Relaxed structures from a DFT study of the reaction C6H13S* + H2 → HexSH + H* at a full inhibitor layer of hexanethiol (bound by HexSH → C6H13S* + ½ H2; 6.1 per nm²) on bare Cu(111)

They can include metastable forms and reference structures, such as a clean host or a free molecule. Learned potentials proposed many of the starting structures, and made any amorphous part.

A slab (C54Cu108H117S9), relaxed in r2SCAN+rVV10 with the first 54 atoms held:
288
Lattice="13.0813 0 0 -6.5407 11.3288 0 0 0 32.5" pbc="T T F"
Cu 2.907 0 6
Cu 7.267 0 6
Cu 11.628 0 6
Cu 0.727 1.259 6
Cu 5.087 1.259 6
Cu 9.448 1.259 6
Cu -1.454 2.518 6
Cu 2.907 2.518 6
Cu 7.267 2.518 6
Cu 0.727 3.776 6
Cu 5.087 3.776 6
Cu 9.448 3.776 6
Cu -1.454 5.035 6
Cu 2.907 5.035 6
Cu 7.267 5.035 6
Cu -3.634 6.294 6
Cu 0.727 6.294 6
Cu 5.087 6.294 6
Cu -1.454 7.553 6
Cu 2.907 7.553 6
Cu 7.267 7.553 6
Cu -3.634 8.811 6
Cu 0.727 8.811 6
Cu 5.087 8.811 6
Cu -5.814 10.07 6
Cu -1.453 10.07 6
Cu 2.907 10.07 6
Cu 1.454 0 8.056
Cu 5.814 0 8.056
Cu 10.174 0 8.056
Cu -0.727 1.259 8.056
Cu 3.634 1.259 8.056
Cu 7.994 1.259 8.056
Cu 1.454 2.518 8.056
Cu 5.814 2.518 8.056
Cu 10.174 2.518 8.056
Cu -0.727 3.776 8.056
Cu 3.634 3.776 8.056
Cu 7.994 3.776 8.056
Cu -2.907 5.035 8.056
Cu 1.454 5.035 8.056
Cu 5.814 5.035 8.056
Cu -0.727 6.294 8.056
Cu 3.634 6.294 8.056
Cu 7.994 6.294 8.056
Cu -2.907 7.553 8.056
Cu 1.454 7.553 8.056
Cu 5.814 7.553 8.056
Cu -5.087 8.811 8.056
Cu -0.727 8.811 8.056
Cu 3.634 8.811 8.056
Cu -2.907 10.07 8.056
Cu 1.454 10.07 8.056
Cu 5.814 10.07 8.056
Cu 2.164 1.248 10.095
Cu 6.525 1.248 10.094
Cu 10.885 1.247 10.095
Cu 0 2.512 10.093
Cu 4.361 2.513 10.093
Cu 8.722 2.513 10.095
Cu 2.178 3.758 10.134
Cu 6.539 3.759 10.134
Cu 10.899 3.759 10.134
Cu -0.016 5.023 10.096
Cu 4.345 5.023 10.094
Cu 8.705 5.023 10.094
Cu -2.179 6.29 10.093
Cu 2.18 6.289 10.094
Cu 6.541 6.289 10.094
Cu -0.001 7.534 10.134
Cu 4.359 7.535 10.133
Cu 8.718 7.535 10.131
Cu -2.196 8.8 10.094
Cu 2.164 8.799 10.094
Cu 6.525 8.8 10.095
Cu -4.361 10.066 10.092
Cu 0 10.065 10.092
Cu 4.361 10.066 10.093
Cu -2.182 11.311 10.132
Cu 2.179 11.312 10.132
Cu 6.539 11.311 10.134
Cu 0.755 1.284 12.145
Cu 5.118 1.284 12.144
Cu 9.477 1.284 12.147
Cu 2.898 2.518 12.148
Cu 7.258 2.519 12.148
Cu 11.617 2.521 12.146
Cu 0.673 3.753 12.145
Cu 5.036 3.754 12.146
Cu 9.395 3.756 12.149
Cu -1.426 5.063 12.147
Cu 2.939 5.061 12.144
Cu 7.296 5.062 12.146
Cu 0.717 6.295 12.148
Cu 5.078 6.297 12.146
Cu 9.437 6.298 12.143
Cu -1.507 7.533 12.148
Cu 2.855 7.531 12.146
Cu 7.216 7.532 12.147
Cu -3.605 8.838 12.143
Cu 0.757 8.838 12.146
Cu 5.117 8.838 12.146
Cu -1.463 10.071 12.146
Cu 2.898 10.072 12.145
Cu 7.258 10.071 12.147
Cu -3.687 11.306 12.144
Cu 0.674 11.306 12.142
Cu 5.036 11.308 12.146
S 3.654 1.196 13.913
S 8.008 1.2 13.916
S 12.367 1.208 13.916
S 1.475 4.972 13.911
S 5.83 4.98 13.915
S 10.183 4.988 13.915
S -0.703 8.749 13.915
S 3.65 8.757 13.915
S 8.016 8.755 13.918
H 10.674 2.288 15.245
H 4.154 6.085 15.248
H 6.325 9.842 15.246
H 1.976 2.27 15.266
H 6.341 2.312 15.253
H -0.889 3.198 15.26
H 3.501 3.171 15.279
H 7.882 3.186 15.27
H 8.487 6.05 15.253
H -0.193 6.062 15.263
H 1.341 6.947 15.279
H -3.086 6.976 15.259
H 5.694 6.959 15.277
H -2.377 9.841 15.26
H 1.971 9.846 15.254
H -0.84 10.72 15.287
H 3.499 10.74 15.27
H -5.236 10.752 15.255
C 3.061 2.174 15.368
C 7.423 2.197 15.362
C 11.758 2.2 15.356
C 0.89 5.954 15.366
C 5.235 5.97 15.362
C 9.573 5.973 15.359
C -1.295 9.729 15.369
C 3.054 9.745 15.362
C 7.41 9.754 15.355
H 3.043 0.462 16.661
H 7.361 0.497 16.669
H 11.742 0.503 16.669
H 4.553 1.346 16.669
H 8.891 1.346 16.674
H 0.164 1.399 16.678
C 3.464 1.474 16.652
C 7.806 1.5 16.653
C 12.155 1.519 16.652
H 0.848 4.243 16.66
H 5.162 4.267 16.664
H 9.59 4.276 16.673
H 2.371 5.105 16.665
H 6.695 5.109 16.678
H -2.005 5.201 16.679
C 1.284 5.249 16.65
C 5.61 5.267 16.653
C 9.984 5.3 16.654
H -1.354 8.015 16.659
H 3.018 8.043 16.667
H 7.396 8.061 16.674
H 0.175 8.868 16.673
H 4.534 8.917 16.675
H -4.183 8.957 16.678
C -0.911 9.019 16.654
C 3.446 9.053 16.653
C 7.808 9.077 16.652
C 3.019 2.224 17.903
C 7.375 2.27 17.897
C 11.695 2.279 17.892
H 1.929 2.354 17.888
H 6.289 2.429 17.876
H 10.604 2.396 17.869
H 3.438 3.238 17.893
H -0.978 3.298 17.872
H 7.822 3.272 17.883
C 0.852 6.007 17.902
C 5.179 6.037 17.897
H 8.418 6.15 17.871
C 9.512 6.053 17.893
H -0.234 6.157 17.885
H 4.093 6.195 17.876
H 1.291 7.013 17.891
H 5.625 7.039 17.883
H -3.18 7.079 17.872
C -1.343 9.777 17.905
C 3.001 9.815 17.897
C 7.351 9.84 17.891
H -2.429 9.928 17.887
H 1.913 9.951 17.877
H 6.261 9.961 17.868
H -0.903 10.782 17.895
H 3.428 10.826 17.881
H -5.318 10.857 17.871
H 3.009 0.505 19.198
H 7.313 0.558 19.201
H 11.698 0.572 19.202
H 4.519 1.387 19.201
H 8.846 1.399 19.205
H 0.115 1.472 19.206
C 3.429 1.519 19.19
C 7.76 1.561 19.189
C 12.105 1.591 19.187
H 0.808 4.288 19.198
H 5.117 4.325 19.202
H 9.549 4.347 19.205
H 2.335 5.141 19.2
H 6.65 5.166 19.205
H -2.052 5.276 19.206
C 1.248 5.294 19.189
C 5.564 5.328 19.19
C 9.936 5.374 19.189
H -1.39 8.057 19.2
H 2.977 8.103 19.202
H 7.348 8.133 19.203
H 0.138 8.908 19.204
H -4.232 9.028 19.206
H 4.491 8.976 19.204
C -0.949 9.063 19.191
C 3.402 9.115 19.189
C 7.758 9.151 19.187
C 2.995 2.258 20.448
C 7.342 2.317 20.443
C 11.656 2.335 20.438
H 1.907 2.392 20.429
H 6.257 2.477 20.422
H 10.566 2.452 20.414
H 3.415 3.271 20.432
H 7.787 3.319 20.424
H -1.02 3.353 20.416
C 0.828 6.044 20.446
C 5.146 6.085 20.443
C 9.474 6.111 20.439
H -0.257 6.2 20.426
H 4.061 6.242 20.423
H 8.382 6.211 20.415
H 1.269 7.048 20.429
H -3.218 7.135 20.418
H 5.588 7.088 20.422
C -1.369 9.811 20.449
C 2.969 9.863 20.443
C 7.312 9.896 20.438
H -2.454 9.964 20.431
H 1.882 9.999 20.423
H 6.223 10.021 20.413
H -0.931 10.816 20.432
H -5.357 10.912 20.418
H 3.393 10.874 20.422
C 3.403 1.554 21.735
C 7.73 1.608 21.734
C 12.068 1.645 21.731
C 1.22 5.333 21.734
C 5.538 5.379 21.734
C 9.898 5.427 21.732
C -0.973 9.101 21.737
C 3.375 9.164 21.733
C 7.718 9.203 21.731
H 2.965 0.554 21.794
H 7.273 0.616 21.792
H 11.646 0.638 21.794
H 4.489 1.438 21.794
H 0.074 1.546 21.796
H 8.814 1.471 21.798
H 0.764 4.34 21.791
H 5.082 4.387 21.796
H 9.49 4.414 21.795
H 2.304 5.197 21.796
H 6.622 5.243 21.796
H -2.095 5.343 21.796
H -1.428 8.109 21.796
H 2.937 8.164 21.796
H 7.29 8.198 21.791
H 0.111 8.966 21.795
H 4.461 9.047 21.794
H -4.276 9.097 21.798
H 3.08 2.113 22.616
H 7.413 2.174 22.612
H 11.731 2.203 22.607
H 0.903 5.897 22.614
H 5.222 5.947 22.612
H 9.553 5.98 22.609
H -1.287 9.666 22.617
H 3.05 9.726 22.612
H 7.383 9.761 22.608

A slab (C48Cu108H105S8), relaxed in r2SCAN+rVV10 with the first 54 atoms held:
269
Lattice="13.0813 0 0 -6.5407 11.3288 0 0 0 32.5" pbc="T T F"
Cu 2.907 0 6
Cu 7.267 0 6
Cu 11.628 0 6
Cu 0.727 1.259 6
Cu 5.087 1.259 6
Cu 9.448 1.259 6
Cu -1.454 2.518 6
Cu 2.907 2.518 6
Cu 7.267 2.518 6
Cu 0.727 3.776 6
Cu 5.087 3.776 6
Cu 9.448 3.776 6
Cu -1.454 5.035 6
Cu 2.907 5.035 6
Cu 7.267 5.035 6
Cu -3.634 6.294 6
Cu 0.727 6.294 6
Cu 5.087 6.294 6
Cu -1.454 7.553 6
Cu 2.907 7.553 6
Cu 7.267 7.553 6
Cu -3.634 8.811 6
Cu 0.727 8.811 6
Cu 5.087 8.811 6
Cu -5.814 10.07 6
Cu -1.453 10.07 6
Cu 2.907 10.07 6
Cu 1.454 0 8.056
Cu 5.814 0 8.056
Cu 10.174 0 8.056
Cu -0.727 1.259 8.056
Cu 3.634 1.259 8.056
Cu 7.994 1.259 8.056
Cu 1.454 2.518 8.056
Cu 5.814 2.518 8.056
Cu 10.174 2.518 8.056
Cu -0.727 3.776 8.056
Cu 3.634 3.776 8.056
Cu 7.994 3.776 8.056
Cu -2.907 5.035 8.056
Cu 1.454 5.035 8.056
Cu 5.814 5.035 8.056
Cu -0.727 6.294 8.056
Cu 3.634 6.294 8.056
Cu 7.994 6.294 8.056
Cu -2.907 7.553 8.056
Cu 1.454 7.553 8.056
Cu 5.814 7.553 8.056
Cu -5.087 8.811 8.056
Cu -0.727 8.811 8.056
Cu 3.634 8.811 8.056
Cu -2.907 10.07 8.056
Cu 1.454 10.07 8.056
Cu 5.814 10.07 8.056
Cu 2.161 1.246 10.097
Cu 10.888 1.25 10.114
Cu 6.528 1.253 10.099
Cu -0.003 2.513 10.113
Cu 4.36 2.515 10.093
Cu 8.725 2.511 10.085
Cu 10.912 3.738 10.071
Cu 2.181 3.76 10.131
Cu 6.538 3.763 10.134
Cu -0.015 5.018 10.086
Cu 4.346 5.03 10.095
Cu 8.705 5.017 10.104
Cu -2.174 6.287 10.102
Cu 2.174 6.291 10.099
Cu 6.547 6.296 10.11
Cu -0.005 7.539 10.132
Cu 4.354 7.534 10.134
Cu 8.713 7.546 10.1
Cu -2.206 8.797 10.111
Cu 2.163 8.802 10.094
Cu 6.522 8.785 10.107
Cu -4.346 10.061 10.105
Cu -0.005 10.069 10.093
Cu 4.363 10.068 10.096
Cu -2.179 11.317 10.134
Cu 2.178 11.308 10.132
Cu 6.535 11.318 10.106
Cu 5.135 1.29 12.145
Cu 9.474 1.277 12.143
Cu 2.897 2.509 12.141
Cu 7.296 2.537 12.146
Cu 0.685 3.755 12.142
Cu 5.035 3.753 12.131
Cu 9.475 3.788 12.134
Cu -1.489 5.01 12.137
Cu 2.945 5.063 12.146
Cu 0.682 6.272 12.144
Cu 5.102 6.301 12.146
Cu 9.446 6.281 12.092
Cu 2.841 7.519 12.143
Cu 0.76 8.837 12.132
Cu -1.48 10.053 12.143
Cu 2.909 10.066 12.142
Cu 7.257 10.074 12.086
Cu 0.67 11.3 12.145
Cu 0.739 1.28 12.163
Cu 11.621 2.514 12.213
Cu 7.351 5.055 12.174
Cu -1.526 7.483 12.171
Cu 7.251 7.566 12.2
Cu -3.652 8.825 12.201
Cu 5.137 8.844 12.156
Cu -3.7 11.293 12.154
Cu 5.05 11.321 12.159
H 10.864 3.827 13.116
S 3.68 1.189 13.894
S 8.023 1.192 13.905
S 5.847 4.942 13.888
S 1.478 4.969 13.905
S -0.683 8.728 13.887
S 3.659 8.715 13.896
S 12.479 1.024 14
S 8.417 8.064 14.084
H 10.732 2.276 15.117
H -0.81 3.161 15.12
H 6.625 9.395 15.053
H -4.921 10.276 15.062
H 3.615 3.185 15.236
H 5.735 6.952 15.201
H -2.384 9.814 15.193
H 1.955 9.768 15.232
C 3.144 2.204 15.345
C 11.809 2.185 15.284
H 2.062 2.328 15.258
H 6.385 2.305 15.27
H 7.929 3.168 15.283
H -0.192 6.034 15.28
H 4.223 6.029 15.283
C 5.313 5.954 15.341
H 1.326 6.941 15.274
C 7.696 9.304 15.257
C -1.309 9.69 15.337
C 3.04 9.688 15.342
H -0.837 10.675 15.282
H 3.471 10.689 15.254
C 7.466 2.181 15.367
C 0.893 5.942 15.368
H 4.625 1.338 16.636
C 3.541 1.504 16.629
C 7.856 1.467 16.646
C 1.312 5.245 16.647
C 5.783 5.307 16.629
H 6.879 5.273 16.635
H -1.493 7.992 16.631
H 3.054 7.973 16.635
C -0.981 8.961 16.626
C 3.448 8.997 16.628
H 3.083 0.509 16.651
H 7.399 0.47 16.659
H 11.697 0.618 16.742
H 8.94 1.301 16.652
H 0.132 1.49 16.747
C 12.127 1.624 16.656
H 0.913 4.225 16.652
H 5.443 4.265 16.658
H 2.404 5.141 16.663
H 0.093 8.742 16.656
C 7.967 8.816 16.671
H 4.54 8.9 16.651
H 7.528 7.818 16.793
H -4.033 8.68 16.799
H 10.538 2.621 17.729
H -1.025 3.498 17.731
H 6.358 9.873 17.656
H -5.201 10.738 17.659
C 11.625 2.492 17.806
H 5.596 7.087 17.837
C 7.442 9.737 17.768
H -2.437 10.003 17.832
C 7.449 2.236 17.898
C 3.136 2.281 17.877
H 6.364 2.402 17.888
H 2.053 2.457 17.864
H 7.905 3.234 17.881
H 3.601 3.275 17.861
C 0.848 5.983 17.898
C 5.279 6.037 17.87
H -0.244 6.09 17.879
H 4.182 6.057 17.861
H 1.249 7.005 17.889
C 2.975 9.735 17.875
C -1.369 9.76 17.866
H 1.881 9.825 17.859
H -0.843 10.724 17.858
H 3.36 10.762 17.863
H 7.4 0.513 19.185
H 3.041 0.57 19.175
H 11.553 0.864 19.207
H 4.595 1.371 19.174
H 8.926 1.365 19.197
C 7.84 1.518 19.182
C 3.514 1.56 19.164
H -0.015 1.738 19.209
C 11.978 1.876 19.153
H 0.858 4.269 19.198
H 5.47 4.343 19.182
H 2.361 5.16 19.188
C 1.271 5.285 19.183
C 5.762 5.401 19.167
H 6.86 5.407 19.188
H 3.038 8.016 19.172
H -1.604 8.074 19.185
H 0.009 8.755 19.179
C -1.055 9.025 19.163
C 3.411 9.049 19.163
H 4.505 8.967 19.174
C 7.749 9.192 19.158
H 7.312 8.189 19.256
H -4.247 9.053 19.258
H 6.165 10.208 20.202
H -5.398 11.073 20.201
H 10.426 2.809 20.314
H -1.14 3.686 20.315
C 7.249 10.071 20.298
C 3.119 2.324 20.421
C 7.414 2.261 20.442
H 6.329 2.413 20.417
H 2.04 2.516 20.399
C 11.514 2.678 20.361
H 3.594 3.312 20.404
H 7.853 3.266 20.434
C 0.841 6.027 20.442
H 4.129 6.091 20.379
C 5.225 6.091 20.413
H -0.248 6.152 20.432
H 1.254 7.042 20.417
H 5.52 7.146 20.396
C -1.388 9.833 20.41
H 1.849 9.85 20.401
C 2.943 9.77 20.419
H -2.451 10.1 20.392
H -0.845 10.785 20.375
H 3.313 10.802 20.398
H 11.461 1.01 21.747
C 7.801 1.54 21.726
C 3.482 1.599 21.71
H -0.097 1.892 21.748
C 11.899 2.01 21.674
C 1.268 5.331 21.727
C 5.697 5.448 21.709
C -1.064 9.104 21.706
C 3.389 9.094 21.708
C 7.576 9.498 21.67
H 7.353 0.543 21.769
H 2.978 0.631 21.771
H 4.558 1.413 21.769
H 8.885 1.414 21.795
H 0.834 4.33 21.795
H 5.378 4.403 21.771
H 2.355 5.218 21.772
H 6.788 5.46 21.779
H 3.016 8.068 21.767
H -1.616 8.163 21.775
H 7.125 8.509 21.799
H 0.001 8.863 21.768
H 4.48 9.049 21.77
H -4.426 9.383 21.799
H 11.565 2.586 22.539
H 7.21 10.14 22.474
H 7.473 2.092 22.609
H 3.194 2.18 22.589
H 0.954 5.892 22.609
H 5.301 5.97 22.583
H 3.027 9.632 22.587
H -1.321 9.708 22.579

A slab (C48Cu108H105S8), relaxed in r2SCAN+rVV10 with the first 54 atoms held:
269
Lattice="13.0813 0 0 -6.5407 11.3288 0 0 0 32.5" pbc="T T F"
Cu 2.907 0 6
Cu 7.267 0 6
Cu 11.628 0 6
Cu 0.727 1.259 6
Cu 5.087 1.259 6
Cu 9.448 1.259 6
Cu -1.454 2.518 6
Cu 2.907 2.518 6
Cu 7.267 2.518 6
Cu 0.727 3.776 6
Cu 5.087 3.776 6
Cu 9.448 3.776 6
Cu -1.454 5.035 6
Cu 2.907 5.035 6
Cu 7.267 5.035 6
Cu -3.634 6.294 6
Cu 0.727 6.294 6
Cu 5.087 6.294 6
Cu -1.454 7.552 6
Cu 2.907 7.552 6
Cu 7.267 7.552 6
Cu -3.634 8.811 6
Cu 0.727 8.811 6
Cu 5.087 8.811 6
Cu -5.814 10.07 6
Cu -1.454 10.07 6
Cu 2.907 10.07 6
Cu 1.454 0 8.056
Cu 5.814 0 8.056
Cu 10.174 0 8.056
Cu -0.727 1.259 8.056
Cu 3.634 1.259 8.056
Cu 7.994 1.259 8.056
Cu 1.454 2.518 8.056
Cu 5.814 2.518 8.056
Cu 10.174 2.518 8.056
Cu -0.727 3.776 8.056
Cu 3.634 3.776 8.056
Cu 7.994 3.776 8.056
Cu -2.907 5.035 8.056
Cu 1.454 5.035 8.056
Cu 5.814 5.035 8.056
Cu -0.727 6.294 8.056
Cu 3.634 6.294 8.056
Cu 7.994 6.294 8.056
Cu -2.907 7.552 8.056
Cu 1.454 7.552 8.056
Cu 5.814 7.552 8.056
Cu -5.087 8.811 8.056
Cu -0.727 8.811 8.056
Cu 3.634 8.811 8.056
Cu -2.907 10.07 8.056
Cu 1.454 10.07 8.056
Cu 5.814 10.07 8.056
Cu 2.164 1.247 10.098
Cu 10.885 1.24 10.094
Cu 6.529 1.255 10.1
Cu 0.011 2.512 10.093
Cu 4.361 2.516 10.093
Cu 8.728 2.522 10.093
Cu 10.913 3.739 10.09
Cu 2.182 3.763 10.133
Cu 6.539 3.763 10.133
Cu -0.023 5.024 10.095
Cu 4.347 5.032 10.096
Cu 8.7 5.025 10.089
Cu -2.176 6.298 10.087
Cu 2.174 6.292 10.099
Cu 6.548 6.299 10.11
Cu -0.002 7.539 10.136
Cu 4.355 7.535 10.133
Cu 8.724 7.529 10.129
Cu -2.204 8.8 10.112
Cu 2.166 8.804 10.093
Cu 6.527 8.786 10.103
Cu -4.345 10.058 10.101
Cu -0.003 10.071 10.095
Cu 4.364 10.067 10.097
Cu -2.177 11.318 10.134
Cu 2.178 11.312 10.134
Cu 6.537 11.32 10.11
Cu 5.136 1.297 12.145
Cu 9.49 1.303 12.141
Cu 2.891 2.516 12.143
Cu 7.297 2.542 12.149
Cu 11.635 2.496 12.134
Cu 0.656 3.756 12.138
Cu 5.033 3.757 12.133
Cu 9.475 3.79 12.142
Cu -1.489 5.014 12.144
Cu 2.938 5.066 12.147
Cu 5.095 6.308 12.148
Cu 9.463 6.258 12.149
Cu 2.84 7.527 12.141
Cu 0.762 8.842 12.135
Cu -1.477 10.065 12.147
Cu 2.91 10.077 12.144
Cu 7.258 10.075 12.087
Cu -3.697 11.292 12.15
Cu 0.677 11.31 12.149
Cu 0.748 1.278 12.168
Cu 7.327 5.062 12.161
Cu 0.686 6.272 12.152
Cu -1.513 7.505 12.159
Cu 7.257 7.565 12.2
Cu -3.647 8.822 12.202
Cu 5.139 8.842 12.152
Cu 5.052 11.315 12.162
H 10.174 5.021 13.14
S 3.676 1.19 13.891
S 8.039 1.2 13.908
S 1.481 4.943 13.909
S 5.84 4.955 13.892
S -0.684 8.742 13.891
S 3.662 8.723 13.894
S 12.417 1.131 13.975
S 8.378 8.136 14.088
H 10.645 2.432 15.001
H -0.893 3.315 15.004
H 6.574 9.486 15.005
H -4.973 10.37 15.011
C 11.718 2.346 15.195
H 3.602 3.176 15.245
H 5.74 6.966 15.204
C 7.643 9.402 15.223
H -2.381 9.828 15.203
H 1.964 9.783 15.233
C 3.138 2.191 15.349
H 2.054 2.31 15.265
H 6.378 2.298 15.26
H 7.911 3.179 15.282
H -0.18 6.044 15.273
C 5.31 5.971 15.344
H 4.222 6.054 15.287
H 1.348 6.935 15.255
C -1.305 9.702 15.345
C 3.049 9.697 15.342
H -0.831 10.686 15.292
H 3.485 10.696 15.255
C 7.46 2.187 15.364
C 0.905 5.941 15.359
H 3.093 0.49 16.649
H 4.626 1.336 16.64
C 3.54 1.49 16.631
C 7.85 1.48 16.647
C 12.013 1.826 16.589
C 1.32 5.252 16.644
C 5.776 5.321 16.633
H 6.872 5.284 16.64
H -1.494 8.003 16.636
H 3.045 7.986 16.638
H 4.542 8.893 16.649
C -0.977 8.969 16.632
C 3.452 9.004 16.628
H 7.405 0.478 16.66
H 11.58 0.822 16.691
H 8.935 1.327 16.661
H 0.015 1.691 16.695
H 0.911 4.235 16.658
H 5.433 4.28 16.659
H 2.41 5.138 16.658
H 0.096 8.745 16.658
C 7.898 8.952 16.653
H 7.462 7.955 16.795
H -4.104 8.824 16.798
H 10.417 2.839 17.642
H -1.143 3.714 17.643
H 6.27 10.025 17.59
H -5.294 10.898 17.59
C 11.503 2.709 17.723
C 7.353 9.898 17.719
H 5.597 7.098 17.846
H -2.426 10.011 17.847
C 7.425 2.247 17.894
C 3.122 2.262 17.878
H 2.038 2.427 17.86
H 6.338 2.396 17.88
H 3.577 3.261 17.863
H 7.865 3.252 17.877
C 0.866 6.003 17.891
H -0.224 6.126 17.872
H 4.175 6.079 17.861
C 5.273 6.051 17.874
H 1.281 7.019 17.878
C -1.357 9.767 17.875
C 2.99 9.753 17.873
H 1.896 9.855 17.857
H -0.832 10.731 17.864
H 3.386 10.776 17.854
H 11.429 1.086 19.128
H -0.139 1.959 19.13
C 11.854 2.098 19.074
C 7.646 9.387 19.125
H 7.404 0.525 19.185
H 3.033 0.556 19.184
H 4.584 1.363 19.18
H 8.911 1.41 19.205
C 3.502 1.548 19.168
C 7.822 1.54 19.183
H 0.843 4.297 19.201
H 5.443 4.353 19.184
H 2.365 5.156 19.182
C 1.278 5.304 19.179
C 5.746 5.407 19.171
H 6.844 5.402 19.196
H 3.041 8.039 19.177
H -1.582 8.08 19.193
H 7.214 8.384 19.24
H 0.028 8.767 19.182
C -1.037 9.032 19.17
H 4.513 8.982 19.18
C 3.419 9.07 19.164
H -4.351 9.257 19.241
H 6.046 10.416 20.133
H -5.521 11.287 20.134
H 10.305 3.028 20.242
H -1.259 3.903 20.244
C 7.129 10.285 20.242
C 11.392 2.896 20.284
C 3.103 2.319 20.419
C 7.371 2.275 20.438
H 6.282 2.401 20.407
H 2.024 2.509 20.394
H 3.576 3.309 20.396
H 7.785 3.29 20.429
C 0.868 6.062 20.435
H 4.118 6.12 20.377
C 5.213 6.101 20.417
H -0.218 6.213 20.427
H 1.305 7.067 20.404
H 5.525 7.151 20.407
C -1.369 9.838 20.419
C 2.949 9.8 20.415
H 1.856 9.883 20.392
H -2.435 10.093 20.41
H -0.838 10.796 20.379
H 3.323 10.831 20.389
C 11.781 2.218 21.592
C 7.444 9.735 21.626
H 11.34 1.218 21.66
C 3.466 1.604 21.713
C 7.768 1.568 21.726
H -0.215 2.095 21.661
C 1.281 5.362 21.722
C 5.666 5.445 21.714
C -1.027 9.116 21.714
C 3.389 9.13 21.709
H 2.965 0.635 21.78
H 7.343 0.561 21.771
H 4.543 1.42 21.775
H 8.854 1.467 21.8
H 0.823 4.372 21.795
H 5.332 4.405 21.768
H 2.365 5.225 21.766
H 6.756 5.442 21.792
H 3.012 8.105 21.771
H -1.571 8.171 21.791
H 6.997 8.747 21.766
H 0.041 8.884 21.766
H 4.479 9.081 21.775
H -4.558 9.624 21.767
H 7.069 10.387 22.417
H 11.453 2.788 22.463
H 7.424 2.116 22.606
H 3.177 2.191 22.588
H 0.981 5.934 22.602
H 5.27 5.969 22.587
H -1.28 9.72 22.588
H 3.026 9.674 22.583
